Crystal record: PdRuF6 (P3)

This crystal was derived from PdRuF6 (R-3; itself a constructed crystal) by rearranging the Ru and Pd atoms into a pattern of space group P3. Under PBEsol, the cell relaxed in another spin state than its last run found. The relaxed state has a net moment of 5.9 μB per cell, against 2.7, and lies 0.055 eV per cell higher. The last PBEsol run on this cell left a force of 0.25 eV/Å, so it isn't at rest in the electronic state that this run found.

How was it computed?
Structure relaxed by PBEsol in the program VASP. Also run on that structure: optPBE-vdW (VASP). Relaxed separately: the machine-learned potential SevenNet-0.

Computing times, on virtual CPUs of a shared Intel Xeon server
Method | k-points | One run
PBEsol (VASP) | 8×8×3 | 11 min on 16 CPUs
optPBE-vdW (VASP) | 8×8×3 | 22 min on 16 CPUs
SevenNet-0 | n/a | under 1 s on 1 CPU
One run is the wall time to compute the 24-atom cell from scratch, at fixed geometry with those k-points, plus any analysis of its bands, orbitals and charges, which differs between methods.

PBEsol often misses the gap of magnetic compounds like this one. optPBE-vdW is a nonlocal van der Waals functional whose exchange was fitted to molecular dimers. The spins were started parallel, and another order may lie lower. A review of the runs doubts the spin moment per atom from optPBE-vdW (VASP), as a missing or small moment may come from starting with too little spin, or none.

What does the calculation predict?
Property | Method and value
Formation energy (eV/atom) | PBEsol gives −1.460, SevenNet-0 gives −1.443
Spin moment per atom (μB) | PBEsol gives 0.11, optPBE-vdW gives 0.18
Volume per atom (Å³) | PBEsol gives 12.99, SevenNet-0 gives 14.27
Bulk modulus (GPa) | SevenNet-0 gives 19

It has no band gap in PBEsol, and the states at the Fermi level are mainly Ru d, Pd d and F p. PBEsol+DMFT in the program w2dynamics has no result, as its self-consistent loop didn't settle.

What is known of its stability?
At 0 K, SevenNet-0 finds no imaginary vibration at the zone centre. In PBEsol another ordering, of space group R-3, lies 23 meV/atom lower.

Where are the atoms?
The crystal is trigonal, P3 (No. 143), with a = 5.059 Å, c = 14.068 Å. Its sites are F 3d (0.3119, 0.3119, 0.4222), 3d (0.0213, 0.6593, 0.7641), 3d (0.3187, 0.3121, 0.0805), 3d (0.3059, 0.0030, 0.5819), 3d (0.0217, 0.3325, 0.9229), 3d (0.0002, 0.3685, 0.2521); Ru 1a (0, 0, 0.5010), 1b (1/3, 2/3, 0.8427), 1a (0, 0, 0.0038); Pd 1c (2/3, 1/3, 0.1662), 1b (1/3, 2/3, 0.3386), 1c (2/3, 1/3, 0.6717).